Relaxed structures: In0.75Ga0.25As/In0.125Ga0.875As0.625Sb0.375 on InP(001)

Each layer is strained to the substrate's lattice, and an alloy is one quasirandom cell.

A superlattice of the two layers (As41Ga27In21Sb7), relaxed in r2SCAN:
96
Lattice="8.3226 0 0 0 8.3226 0 0 0 35.843" pbc="T T T"
In 0.012 0.003 0.649
In 4.151 0.083 0.679
Ga 4.154 4.095 0.679
In 0.013 4.161 0.662
As 6.138 4.145 2.132
As 6.239 0.007 2.221
As 2.189 4.154 2.162
As 2.085 8.319 2.252
In 2.129 2.098 3.789
In 6.193 2.099 3.773
In 2.153 6.216 3.809
In 6.177 6.217 3.755
As 8.317 2.093 5.269
As 8.302 6.23 5.273
As 4.167 2.08 5.45
As 4.194 6.238 5.488
In 8.293 0.011 6.839
Ga 4.18 4.139 6.847
In 8.294 4.151 6.843
Ga 4.178 0.019 6.851
As 6.138 4.069 8.347
As 2.175 4.162 8.254
As 2.182 8.32 8.274
As 6.127 0.092 8.367
In 2.131 2.093 9.841
Ga 6.172 2.096 9.836
In 2.146 6.227 9.845
In 6.18 6.229 9.844
As 8.214 2.077 11.229
As 0 6.249 11.328
As 4.253 2.166 11.405
As 4.165 6.151 11.501
In 4.182 0.02 12.933
In 8.293 0.029 12.876
Ga 4.186 4.139 12.906
In 8.299 4.136 12.857
As 2.168 4.134 14.327
As 6.155 4.157 14.385
As 2.062 0.013 14.45
As 6.254 8.319 14.509
In 2.107 2.112 15.993
In 6.214 2.114 16.025
In 2.09 6.199 15.965
In 6.233 6.2 16.032
As 0.012 2.113 17.562
As 4.147 2.096 17.634
As 0.022 6.201 17.589
As 4.139 6.217 17.611
Ga 0.013 0.014 18.884
Ga 4.147 8.312 18.945
Ga 0.013 4.137 18.978
Ga 4.147 4.164 19.015
As 6.262 0.002 20.25
As 2.059 0.003 20.307
As 6.259 4.146 20.347
As 2.062 4.147 20.405
Ga 6.312 6.275 21.636
Ga 6.249 2.033 21.687
Ga 1.993 6.277 21.713
Ga 2.074 2.031 21.76
As 4.201 1.981 23.099
As 8.286 1.987 23.098
As 8.278 6.34 23.103
Sb 4.189 6.319 23.166
Ga 8.236 0.009 24.578
In 8.246 4.162 24.58
Ga 4.27 0.115 24.695
In 4.262 4.03 24.717
Sb 2.055 0.049 26.136
As 6.289 0.042 26.131
Sb 2.045 4.126 26.334
As 6.301 4.132 26.324
Ga 6.255 6.29 27.562
Ga 6.348 2.043 27.671
Ga 2.085 6.305 27.729
Ga 1.957 2.027 27.851
As 8.271 2.043 29.243
Sb 4.194 2.052 29.223
Sb 4.21 6.277 29.224
Sb 8.287 6.281 29.228
Ga 8.298 4.06 30.668
Ga 4.189 0.009 30.836
Ga 8.293 0.103 30.761
Ga 4.185 4.159 30.769
As 2.064 0.039 32.142
As 2.046 4.133 32.069
As 6.278 4.132 32.12
As 6.259 0.038 32.201
Ga 1.981 6.224 33.433
Ga 2.092 2.112 33.546
Ga 6.343 6.222 33.473
Ga 6.234 2.113 33.587
As 0.014 2.09 34.907
As 0.013 6.236 34.896
Sb 4.151 6.159 34.916
As 4.151 2.184 34.966
